Relaxed structures from a DFT study of gaseous GaCl(PH3); name: chloro(phosphine)gallium

They can include metastable forms and fragments. An ion may have rearranged or come apart. Learned potentials proposed many of the starting structures.

The neutral form of GaCl(PH3) (1 Cl, 1 Ga, 3 H and 1 P atoms, singlet), relaxed in ωB97X-D3(BJ):
6
pbc="F F F"
Ga 0.531 -2.475 -0.091
Cl -0.328 -1.693 1.84
P 0.1 0.544 -0.576
H 0.704 1.199 0.515
H -1.23 0.812 -0.195
H 0.223 1.614 -1.494

The cation of GaCl(PH3) (1 Cl, 1 Ga, 3 H and 1 P atoms, charge +1, doublet), relaxed in ωB97X-D3(BJ):
6
pbc="F F F"
Ga 0.483 -1.82 -0.034
Cl -0.213 -2.208 1.914
P 0.02 0.591 -0.42
H 0.645 1.425 0.519
H -1.342 0.906 -0.314
H 0.407 1.107 -1.664

The anion of GaCl(PH3) (1 Cl, 1 Ga, 3 H and 1 P atoms, charge -1, doublet), relaxed in ωB97X-D3(BJ):
6
pbc="F F F"
Ga 0.506 -2.495 -0.023
Cl -0.427 -1.384 1.967
P 0.119 0.432 -0.575
H 0.729 1.195 0.445
H -1.2 0.811 -0.24
H 0.273 1.44 -1.575
